Relaxed structures: R-3c Ni3C(01-12) on Fm-3m Li3Sb(110)

4 cells of Ni3C(01-12) on 3 of Li3Sb(110), with [2-1-10] along [1-10]; the film is strained by +1.5% and −2.2% in the plane and +0.4% along its normal. The learned potential PET-MAD placed the film on the substrate, for up to three pairs of terminations. DFT then relaxed up to 6 Å on each side of the interface, with the rest of the substrate held and the rest of the film rigid, and the same atoms of each slab alone.

The interface (32 C, 90 Li, 96 Ni and 30 Sb atoms), relaxed in r2SCAN+rVV10:
248
Lattice="4.6144 0 0 0 19.5771 0 0 0 48" pbc="T T F"
Li 0.006 1.407 6.646
Li 0.006 7.933 6.646
Li 0.006 14.459 6.646
Sb 2.312 0.004 6.706
Li 0.006 5.12 6.653
Sb 2.312 6.53 6.706
Li 0.006 11.645 6.653
Sb 2.312 13.056 6.706
Li 0.006 18.171 6.653
Li 2.314 3.261 6.976
Li 2.314 9.786 6.976
Li 2.314 16.312 6.976
Sb 0.001 3.265 8.88
Sb 0.001 9.79 8.88
Sb 0.001 16.316 8.88
Li 4.611 0 8.988
Li 2.308 1.572 9.006
Li 2.308 4.956 9.005
Li 4.611 6.526 8.988
Li 2.308 8.098 9.006
Li 2.308 11.481 9.005
Li 4.611 13.051 8.988
Li 2.308 14.624 9.006
Li 2.308 18.007 9.005
Sb 2.307 0 11.271
Li 0 1.631 11.271
Li 2.307 3.263 11.271
Li 0 4.894 11.271
Sb 2.307 6.526 11.271
Li 0 8.157 11.271
Li 2.307 9.789 11.271
Li 0 11.42 11.271
Sb 2.307 13.051 11.271
Li 0 14.683 11.271
Li 2.307 16.314 11.271
Li 0 17.946 11.271
Li 0 0 13.579
Li 2.307 1.631 13.579
Sb 0 3.263 13.579
Li 2.307 4.894 13.579
Li 0 6.526 13.579
Li 2.307 8.157 13.579
Sb 0 9.789 13.579
Li 2.307 11.42 13.579
Li 0 13.051 13.579
Li 2.307 14.683 13.579
Sb 0 16.314 13.579
Li 2.307 17.946 13.579
Sb 2.307 0 15.886
Li 0 1.631 15.886
Li 2.307 3.263 15.886
Li 0 4.894 15.886
Sb 2.307 6.526 15.886
Li 0 8.157 15.886
Li 2.307 9.789 15.886
Li 0 11.42 15.886
Sb 2.307 13.051 15.886
Li 0 14.683 15.886
Li 2.307 16.314 15.886
Li 0 17.946 15.886
Li 0 0 18.193
Li 2.307 1.631 18.193
Sb 0 3.263 18.193
Li 2.307 4.894 18.193
Li 0 6.526 18.193
Li 2.307 8.157 18.193
Sb 0 9.789 18.193
Li 2.307 11.42 18.193
Li 0 13.051 18.193
Li 2.307 14.683 18.193
Sb 0 16.314 18.193
Li 2.307 17.946 18.193
Sb 2.307 0 20.5
Li 0 1.631 20.5
Li 2.307 3.263 20.5
Li 0 4.894 20.5
Sb 2.307 6.526 20.5
Li 0 8.157 20.5
Li 2.307 9.789 20.5
Li 0 11.42 20.5
Sb 2.307 13.051 20.5
Li 0 14.683 20.5
Li 2.307 16.314 20.5
Li 0 17.946 20.5
Li 0 0 22.807
Li 2.307 1.631 22.807
Sb 0 3.263 22.807
Li 2.307 4.894 22.807
Li 0 6.526 22.807
Li 2.307 8.157 22.807
Sb 0 9.789 22.807
Li 2.307 11.42 22.807
Li 0 13.051 22.807
Li 2.307 14.683 22.807
Sb 0 16.314 22.807
Li 2.307 17.946 22.807
Li 4.607 4.946 24.908
Li 0.003 8.12 24.92
Li 0.023 14.7 24.973
Li 0.004 17.934 24.977
Li 4.589 1.694 25.081
Sb 2.31 6.53 25.117
Li 0.021 11.344 25.097
Sb 2.314 0.028 25.231
Sb 2.304 13.024 25.235
Li 2.263 3.392 25.335
Li 2.36 9.646 25.377
Li 2.32 16.307 25.422
Li 0.029 6.515 27.038
Li 4.502 13.259 27.091
Li 0.106 19.398 27.1
Sb 4.493 3.584 27.21
Sb 0.029 16.32 27.236
Sb 0.118 9.465 27.261
Li 2.339 1.778 27.924
Li 2.149 4.935 27.926
Li 2.448 7.984 27.875
Li 2.259 11.364 27.896
Li 2.186 14.59 27.949
Li 2.455 17.974 27.913
Ni 4.344 5.224 29.3
Ni 0.266 7.824 29.305
Ni 4.373 15.009 29.348
Ni 0.198 2.667 29.424
Ni 4.215 10.405 29.438
Ni 0.283 12.656 29.449
Ni 0.291 17.621 29.371
Ni 4.257 0.386 29.455
Ni 2.681 13.245 30.332
Ni 1.862 0.985 30.422
Ni 2.664 3.456 30.375
Ni 1.918 5.936 30.355
Ni 1.894 15.695 30.419
Ni 2.721 8.363 30.464
Ni 1.865 10.798 30.458
Ni 2.694 18.126 30.472
C 3.464 5.038 30.888
C 1.129 7.522 30.886
C 3.456 14.824 30.914
C 3.411 0.155 31.005
C 1.135 2.595 30.978
C 3.433 9.969 31.012
C 1.156 12.406 30.987
C 1.118 17.282 30.955
Ni 4.223 6.616 31.511
Ni 4.197 1.73 31.645
Ni 0.394 4.188 31.59
Ni 0.372 9.08 31.594
Ni 0.376 13.979 31.616
Ni 4.192 16.405 31.587
Ni 0.351 18.844 31.627
Ni 4.214 11.537 31.663
Ni 2.681 4.828 32.616
Ni 1.903 7.253 32.627
Ni 2.666 14.593 32.632
Ni 1.932 2.375 32.66
Ni 2.635 9.702 32.678
Ni 1.938 12.174 32.674
Ni 1.912 17.031 32.654
Ni 2.627 19.506 32.691
Ni 0.389 5.454 33.744
Ni 4.185 7.889 33.733
Ni 0.376 0.561 33.767
Ni 4.186 3.013 33.773
Ni 0.385 10.344 33.776
Ni 4.193 12.8 33.778
Ni 0.392 15.237 33.766
Ni 4.181 17.682 33.763
C 1.135 2.157 34.331
C 3.435 4.612 34.315
C 1.135 7.05 34.315
C 3.441 9.484 34.336
C 1.137 11.942 34.336
C 3.434 14.397 34.322
C 1.132 16.837 34.33
C 3.438 19.28 34.34
Ni 2.684 1.295 34.919
Ni 1.888 3.743 34.918
Ni 2.684 6.189 34.919
Ni 1.888 8.637 34.918
Ni 2.684 11.084 34.919
Ni 1.888 13.531 34.918
Ni 2.684 15.978 34.919
Ni 1.888 18.425 34.918
Ni 0.339 1.941 36.011
Ni 4.234 4.387 36.01
Ni 0.339 6.835 36.011
Ni 4.234 9.281 36.01
Ni 0.339 11.73 36.011
Ni 4.234 14.175 36.01
Ni 0.339 16.624 36.011
Ni 4.234 19.07 36.01
Ni 1.889 0.123 37.092
Ni 2.686 2.571 37.092
Ni 1.889 5.017 37.092
Ni 2.686 7.465 37.092
Ni 1.889 9.911 37.092
Ni 2.686 12.359 37.092
Ni 1.889 14.806 37.092
Ni 2.686 17.253 37.092
C 1.128 1.714 37.68
C 3.448 4.161 37.68
C 1.128 6.608 37.68
C 3.448 9.055 37.68
C 1.128 11.502 37.68
C 3.448 13.95 37.68
C 1.128 16.396 37.68
C 3.448 18.844 37.68
Ni 4.188 0.862 38.277
Ni 0.387 3.309 38.278
Ni 4.188 5.756 38.277
Ni 0.387 8.203 38.278
Ni 4.188 10.65 38.277
Ni 0.387 13.097 38.278
Ni 4.188 15.544 38.277
Ni 0.387 17.992 38.278
Ni 1.891 1.47 39.34
Ni 2.683 3.92 39.341
Ni 1.891 6.365 39.34
Ni 2.683 8.814 39.341
Ni 1.891 11.259 39.34
Ni 2.683 13.709 39.341
Ni 1.891 16.153 39.34
Ni 2.683 18.603 39.341
Ni 4.211 2.128 40.522
Ni 0.361 4.575 40.522
Ni 4.211 7.022 40.522
Ni 0.361 9.469 40.522
Ni 4.211 11.916 40.522
Ni 0.361 14.363 40.522
Ni 4.211 16.81 40.522
Ni 0.361 19.257 40.522
C 1.103 1.25 41.093
C 3.471 3.697 41.099
C 1.103 6.144 41.093
C 3.471 8.591 41.099
C 1.103 11.038 41.093
C 3.471 13.486 41.099
C 1.103 15.933 41.093
C 3.471 18.38 41.099
Ni 2.704 0.428 41.408
Ni 1.869 2.877 41.405
Ni 2.704 5.322 41.408
Ni 1.869 7.771 41.405
Ni 2.704 10.216 41.408
Ni 1.869 12.665 41.405
Ni 2.704 15.111 41.408
Ni 1.869 17.559 41.405

The strained slab of R-3c Ni3C(01-12) alone (32 C and 96 Ni atoms), relaxed in r2SCAN+rVV10:
128
Lattice="4.6144 0 0 0 19.5771 0 0 0 25.6" pbc="T T F"
Ni 4.351 0.366 6.813
Ni 0.22 2.813 6.812
Ni 4.352 5.26 6.812
Ni 0.219 7.707 6.812
Ni 4.351 10.154 6.812
Ni 0.219 12.601 6.812
Ni 4.351 15.049 6.813
Ni 0.22 17.496 6.812
Ni 1.892 1.018 7.781
Ni 2.68 3.465 7.781
Ni 1.892 5.912 7.781
Ni 2.679 8.36 7.781
Ni 1.891 10.807 7.781
Ni 2.679 13.254 7.781
Ni 1.892 15.701 7.781
Ni 2.68 18.148 7.781
C 3.443 0.164 8.32
C 1.128 2.611 8.319
C 3.443 5.058 8.319
C 1.128 7.505 8.319
C 3.443 9.953 8.319
C 1.128 12.4 8.319
C 3.443 14.847 8.319
C 1.128 17.294 8.319
Ni 4.201 1.737 9.002
Ni 0.371 4.184 9.002
Ni 4.2 6.631 9.002
Ni 0.37 9.078 9.002
Ni 4.2 11.525 9.002
Ni 0.37 13.973 9.002
Ni 4.201 16.42 9.002
Ni 0.371 18.867 9.002
Ni 1.915 2.375 10.035
Ni 2.657 4.822 10.035
Ni 1.914 7.269 10.035
Ni 2.656 9.717 10.035
Ni 1.914 12.164 10.035
Ni 2.656 14.611 10.035
Ni 1.914 17.058 10.035
Ni 2.657 19.505 10.035
Ni 0.39 0.566 11.151
Ni 4.181 3.013 11.15
Ni 0.39 5.46 11.151
Ni 4.181 7.907 11.15
Ni 0.39 10.354 11.15
Ni 4.181 12.801 11.15
Ni 0.39 15.248 11.15
Ni 4.181 17.696 11.15
C 1.135 2.166 11.709
C 3.436 4.613 11.709
C 1.135 7.06 11.709
C 3.436 9.508 11.709
C 1.135 11.954 11.709
C 3.436 14.402 11.709
C 1.135 16.849 11.709
C 3.436 19.296 11.709
Ni 2.683 1.304 12.302
Ni 1.888 3.751 12.301
Ni 2.683 6.198 12.302
Ni 1.888 8.646 12.301
Ni 2.683 11.092 12.302
Ni 1.888 13.54 12.301
Ni 2.683 15.987 12.302
Ni 1.888 18.434 12.301
Ni 0.338 1.95 13.394
Ni 4.233 4.396 13.393
Ni 0.338 6.844 13.394
Ni 4.233 9.29 13.393
Ni 0.338 11.739 13.394
Ni 4.233 14.184 13.393
Ni 0.338 16.633 13.394
Ni 4.233 19.078 13.393
Ni 1.889 0.132 14.475
Ni 2.686 2.579 14.475
Ni 1.889 5.026 14.475
Ni 2.686 7.473 14.475
Ni 1.889 9.92 14.475
Ni 2.686 12.368 14.475
Ni 1.889 14.814 14.475
Ni 2.686 17.262 14.475
C 1.127 1.722 15.062
C 3.447 4.17 15.063
C 1.127 6.617 15.062
C 3.447 9.064 15.063
C 1.127 11.511 15.062
C 3.447 13.958 15.063
C 1.127 16.405 15.062
C 3.447 18.852 15.063
Ni 4.188 0.87 15.66
Ni 0.387 3.318 15.661
Ni 4.188 5.764 15.66
Ni 0.387 8.212 15.661
Ni 4.188 10.659 15.66
Ni 0.387 13.106 15.661
Ni 4.188 15.553 15.66
Ni 0.387 18 15.661
Ni 1.891 1.479 16.723
Ni 2.683 3.929 16.724
Ni 1.891 6.373 16.723
Ni 2.683 8.823 16.724
Ni 1.891 11.268 16.723
Ni 2.683 13.717 16.724
Ni 1.891 16.162 16.723
Ni 2.683 18.611 16.724
Ni 4.21 2.136 17.905
Ni 0.36 4.583 17.904
Ni 4.21 7.03 17.905
Ni 0.36 9.478 17.904
Ni 4.21 11.925 17.905
Ni 0.36 14.372 17.904
Ni 4.21 16.819 17.905
Ni 0.36 19.266 17.904
C 1.103 1.259 18.476
C 3.471 3.706 18.482
C 1.103 6.153 18.476
C 3.471 8.6 18.482
C 1.103 11.047 18.476
C 3.471 13.494 18.482
C 1.103 15.941 18.476
C 3.471 18.389 18.482
Ni 2.704 0.437 18.791
Ni 1.869 2.885 18.788
Ni 2.704 5.331 18.791
Ni 1.869 7.779 18.788
Ni 2.704 10.225 18.791
Ni 1.869 12.674 18.788
Ni 2.704 15.119 18.791
Ni 1.869 17.568 18.788

The interface (32 C, 90 Li, 96 Ni and 30 Sb atoms), relaxed in r2SCAN+rVV10:
248
Lattice="4.6144 0 0 0 19.5771 0 0 0 48" pbc="T T F"
Sb 2.312 0.004 6.637
Li 0.006 1.407 6.577
Li 0.006 5.12 6.584
Sb 2.312 6.53 6.637
Li 0.006 7.933 6.577
Li 0.006 11.645 6.584
Sb 2.312 13.056 6.637
Li 0.006 14.459 6.577
Li 0.006 18.171 6.584
Li 2.314 3.261 6.907
Li 2.314 9.786 6.907
Li 2.314 16.312 6.907
Sb 0.001 3.265 8.811
Sb 0.001 9.79 8.811
Sb 0.001 16.316 8.811
Li 4.611 0 8.919
Li 2.308 1.572 8.938
Li 2.308 4.956 8.936
Li 4.611 6.526 8.919
Li 2.308 8.098 8.938
Li 2.308 11.481 8.936
Li 4.611 13.051 8.919
Li 2.308 14.624 8.938
Li 2.308 18.007 8.936
Sb 2.307 0 11.203
Li 0 1.631 11.203
Li 2.307 3.263 11.203
Li 0 4.894 11.203
Sb 2.307 6.526 11.203
Li 0 8.157 11.203
Li 2.307 9.789 11.203
Li 0 11.42 11.203
Sb 2.307 13.051 11.203
Li 0 14.683 11.203
Li 2.307 16.314 11.203
Li 0 17.946 11.203
Li 0 0 13.51
Li 2.307 1.631 13.51
Sb 0 3.263 13.51
Li 2.307 4.894 13.51
Li 0 6.526 13.51
Li 2.307 8.157 13.51
Sb 0 9.789 13.51
Li 2.307 11.42 13.51
Li 0 13.051 13.51
Li 2.307 14.683 13.51
Sb 0 16.314 13.51
Li 2.307 17.946 13.51
Sb 2.307 0 15.817
Li 0 1.631 15.817
Li 2.307 3.263 15.817
Li 0 4.894 15.817
Sb 2.307 6.526 15.817
Li 0 8.157 15.817
Li 2.307 9.789 15.817
Li 0 11.42 15.817
Sb 2.307 13.051 15.817
Li 0 14.683 15.817
Li 2.307 16.314 15.817
Li 0 17.946 15.817
Li 0 0 18.124
Li 2.307 1.631 18.124
Sb 0 3.263 18.124
Li 2.307 4.894 18.124
Li 0 6.526 18.124
Li 2.307 8.157 18.124
Sb 0 9.789 18.124
Li 2.307 11.42 18.124
Li 0 13.051 18.124
Li 2.307 14.683 18.124
Sb 0 16.314 18.124
Li 2.307 17.946 18.124
Sb 2.307 0 20.432
Li 0 1.631 20.432
Li 2.307 3.263 20.432
Li 0 4.894 20.432
Sb 2.307 6.526 20.432
Li 0 8.157 20.432
Li 2.307 9.789 20.432
Li 0 11.42 20.432
Sb 2.307 13.051 20.432
Li 0 14.683 20.432
Li 2.307 16.314 20.432
Li 0 17.946 20.432
Li 0 0 22.739
Li 2.307 1.631 22.739
Sb 0 3.263 22.739
Li 2.307 4.894 22.739
Li 0 6.526 22.739
Li 2.307 8.157 22.739
Sb 0 9.789 22.739
Li 2.307 11.42 22.739
Li 0 13.051 22.739
Li 2.307 14.683 22.739
Sb 0 16.314 22.739
Li 2.307 17.946 22.739
Li 4.561 11.493 24.813
Li 4.559 14.614 24.813
Li 0.007 1.594 24.906
Li 4.535 4.941 24.919
Li 4.504 8.188 25.038
Sb 2.255 13.057 25.035
Li 0.004 17.9 25.011
Sb 2.229 6.561 25.197
Sb 2.298 19.53 25.189
Li 2.292 3.264 25.34
Li 2.132 9.921 25.301
Li 2.299 16.162 25.302
Li 4.543 13.04 26.942
Li 4.408 0.188 27.123
Sb 4.614 3.256 27.07
Sb 4.356 10.132 27.09
Sb 0.032 15.996 27.095
Li 0.144 6.31 27.193
Li 2.291 8.357 27.833
Li 2.196 17.758 27.845
Li 2.059 1.62 27.887
Li 2.443 4.786 27.914
Li 1.998 11.445 27.904
Li 2.439 14.555 27.883
Ni 0.255 14.361 29.247
Ni 4.171 2.078 29.31
Ni 0.229 4.513 29.311
Ni 4.178 11.825 29.252
Ni 0.283 9.368 29.404
Ni 4.17 16.761 29.417
Ni 4.063 6.917 29.504
Ni 0.345 19.157 29.48
C 1.068 6.074 29.744
C 3.363 13.404 29.729
C 3.348 18.325 29.828
C 1.074 1.185 29.859
C 3.326 3.624 29.908
C 3.327 8.518 29.903
C 1.068 10.963 29.909
C 1.114 15.859 29.922
Ni 2.635 0.349 30.319
Ni 1.827 12.581 30.311
Ni 1.817 2.767 30.43
Ni 2.554 5.208 30.419
Ni 1.793 7.641 30.373
Ni 2.599 10.118 30.416
Ni 2.61 14.965 30.425
Ni 1.857 17.446 30.451
Ni 0.302 5.816 31.525
Ni 4.13 13.181 31.468
Ni 0.265 0.995 31.556
Ni 4.165 3.415 31.555
Ni 4.156 8.329 31.582
Ni 0.245 10.773 31.56
Ni 0.255 15.621 31.558
Ni 4.136 18.082 31.561
Ni 2.608 1.587 32.609
Ni 1.817 4.032 32.637
Ni 2.622 6.482 32.623
Ni 1.813 8.933 32.612
Ni 2.588 11.385 32.609
Ni 1.791 13.812 32.612
Ni 2.602 16.263 32.635
Ni 1.807 18.725 32.623
C 1.059 0.736 33.211
C 3.367 3.171 33.218
C 1.063 5.629 33.205
C 3.357 8.075 33.225
C 1.05 10.515 33.218
C 3.353 12.969 33.176
C 1.051 15.403 33.221
C 3.356 17.858 33.219
Ni 0.301 2.32 33.816
Ni 4.125 4.767 33.801
Ni 0.301 7.21 33.801
Ni 4.115 9.666 33.819
Ni 0.286 12.112 33.788
Ni 4.107 14.544 33.792
Ni 0.295 16.997 33.809
Ni 4.121 19.448 33.802
Ni 1.849 0.505 34.883
Ni 2.568 2.953 34.884
Ni 1.849 5.399 34.883
Ni 2.568 7.848 34.884
Ni 1.849 10.293 34.883
Ni 2.568 12.742 34.884
Ni 1.849 15.188 34.883
Ni 2.568 17.636 34.884
Ni 4.114 1.15 35.978
Ni 0.303 3.598 35.978
Ni 4.114 6.045 35.978
Ni 0.303 8.492 35.978
Ni 4.114 10.939 35.978
Ni 0.303 13.387 35.978
Ni 4.114 15.833 35.978
Ni 0.303 18.281 35.978
C 1.054 0.295 36.566
C 3.363 2.742 36.566
C 1.054 5.189 36.566
C 3.363 7.636 36.566
C 1.054 10.083 36.566
C 3.363 12.531 36.566
C 1.054 14.978 36.566
C 3.363 17.425 36.566
Ni 1.801 1.891 37.13
Ni 2.616 4.339 37.131
Ni 1.801 6.785 37.13
Ni 2.616 9.233 37.131
Ni 1.801 11.68 37.13
Ni 2.616 14.127 37.131
Ni 1.801 16.574 37.13
Ni 2.616 19.021 37.131
Ni 0.278 0.073 38.239
Ni 4.14 2.519 38.238
Ni 0.278 4.967 38.239
Ni 4.14 7.413 38.238
Ni 0.278 9.861 38.239
Ni 4.14 12.307 38.238
Ni 0.278 14.755 38.239
Ni 4.14 17.202 38.238
Ni 2.618 0.718 39.28
Ni 1.801 3.166 39.281
Ni 2.618 5.613 39.28
Ni 1.801 8.06 39.281
Ni 2.618 10.507 39.28
Ni 1.801 12.954 39.281
Ni 2.618 15.401 39.28
Ni 1.801 17.849 39.281
C 3.354 2.304 39.955
C 1.066 4.751 39.955
C 3.354 7.198 39.955
C 1.066 9.645 39.955
C 3.354 12.092 39.955
C 1.066 14.539 39.955
C 3.354 16.987 39.955
C 1.066 19.434 39.955
Ni 0.309 1.457 40.491
Ni 4.11 3.904 40.489
Ni 0.309 6.351 40.491
Ni 4.11 8.799 40.489
Ni 0.309 11.246 40.491
Ni 4.11 13.693 40.489
Ni 0.309 16.14 40.491
Ni 4.11 18.587 40.489
Ni 2.46 2.071 41.47
Ni 1.958 4.52 41.473
Ni 2.46 6.966 41.47
Ni 1.958 9.414 41.473
Ni 2.46 11.86 41.47
Ni 1.958 14.308 41.473
Ni 2.46 16.754 41.47
Ni 1.958 19.202 41.473

The strained slab of R-3c Ni3C(01-12) alone (32 C and 96 Ni atoms), relaxed in r2SCAN+rVV10:
128
Lattice="4.6144 0 0 0 19.5771 0 0 0 25.6" pbc="T T F"
Ni 4.09 2.04 6.821
Ni 0.317 4.487 6.822
Ni 4.089 6.934 6.822
Ni 0.317 9.381 6.822
Ni 4.09 11.829 6.821
Ni 0.318 14.275 6.822
Ni 4.09 16.723 6.821
Ni 0.317 19.17 6.822
C 1.074 1.225 7.116
C 3.333 3.672 7.116
C 1.074 6.119 7.115
C 3.333 8.566 7.116
C 1.074 11.014 7.115
C 3.333 13.461 7.116
C 1.074 15.908 7.116
C 3.333 18.355 7.116
Ni 2.585 0.346 7.67
Ni 1.822 2.793 7.67
Ni 2.585 5.24 7.669
Ni 1.822 7.687 7.67
Ni 2.585 10.134 7.67
Ni 1.822 12.582 7.669
Ni 2.585 15.029 7.67
Ni 1.822 17.476 7.669
Ni 0.294 0.99 8.878
Ni 4.112 3.436 8.878
Ni 0.294 5.883 8.878
Ni 4.112 8.33 8.879
Ni 0.294 10.778 8.878
Ni 4.112 13.225 8.879
Ni 0.294 15.672 8.878
Ni 4.112 18.119 8.879
Ni 2.611 1.59 9.924
Ni 1.794 4.037 9.924
Ni 2.611 6.484 9.924
Ni 1.795 8.932 9.924
Ni 2.611 11.379 9.924
Ni 1.795 13.826 9.923
Ni 2.611 16.273 9.924
Ni 1.794 18.72 9.924
C 1.057 0.739 10.532
C 3.348 3.186 10.532
C 1.057 5.633 10.532
C 3.348 8.08 10.532
C 1.057 10.527 10.532
C 3.348 12.974 10.532
C 1.057 15.421 10.532
C 3.348 17.868 10.532
Ni 0.288 2.322 11.133
Ni 4.117 4.769 11.133
Ni 0.289 7.217 11.134
Ni 4.117 9.664 11.133
Ni 0.289 12.111 11.133
Ni 4.117 14.558 11.134
Ni 0.288 17.005 11.134
Ni 4.116 19.452 11.133
Ni 1.842 0.512 12.202
Ni 2.562 2.96 12.203
Ni 1.842 5.406 12.202
Ni 2.562 7.855 12.203
Ni 1.842 10.3 12.202
Ni 2.562 12.749 12.203
Ni 1.842 15.195 12.202
Ni 2.562 17.643 12.203
Ni 4.107 1.157 13.297
Ni 0.297 3.605 13.297
Ni 4.107 6.052 13.297
Ni 0.297 8.499 13.297
Ni 4.107 10.946 13.297
Ni 0.297 13.394 13.297
Ni 4.107 15.84 13.297
Ni 0.297 18.288 13.297
C 1.048 0.302 13.885
C 3.357 2.749 13.885
C 1.048 5.196 13.885
C 3.357 7.644 13.885
C 1.048 10.091 13.885
C 3.357 12.538 13.885
C 1.048 14.985 13.885
C 3.357 17.432 13.885
Ni 1.794 1.898 14.449
Ni 1.794 6.793 14.449
Ni 1.794 11.687 14.449
Ni 1.794 16.581 14.449
Ni 2.61 4.346 14.45
Ni 2.61 9.24 14.45
Ni 2.61 14.134 14.45
Ni 2.61 19.028 14.45
Ni 0.271 0.08 15.558
Ni 4.133 2.526 15.557
Ni 0.271 4.974 15.558
Ni 4.133 7.42 15.557
Ni 0.271 9.868 15.558
Ni 4.133 12.314 15.557
Ni 0.271 14.762 15.558
Ni 4.133 17.209 15.557
Ni 2.612 0.725 16.599
Ni 1.795 3.173 16.599
Ni 2.612 5.62 16.599
Ni 1.795 8.067 16.599
Ni 2.612 10.514 16.599
Ni 1.795 12.961 16.599
Ni 2.612 15.408 16.599
Ni 1.795 17.856 16.599
C 3.348 2.311 17.274
C 1.059 4.758 17.274
C 3.348 7.205 17.274
C 1.059 9.652 17.274
C 3.348 12.099 17.274
C 1.059 14.546 17.274
C 3.348 16.994 17.274
C 1.059 19.441 17.274
Ni 0.303 1.464 17.81
Ni 4.104 3.911 17.808
Ni 0.303 6.358 17.81
Ni 4.104 8.806 17.808
Ni 0.303 11.253 17.81
Ni 4.104 13.7 17.808
Ni 0.303 16.147 17.81
Ni 4.104 18.594 17.808
Ni 2.454 2.079 18.789
Ni 1.951 4.527 18.792
Ni 2.454 6.973 18.789
Ni 1.951 9.421 18.792
Ni 2.454 11.867 18.789
Ni 1.951 14.315 18.792
Ni 2.454 16.761 18.789
Ni 1.951 19.209 18.792
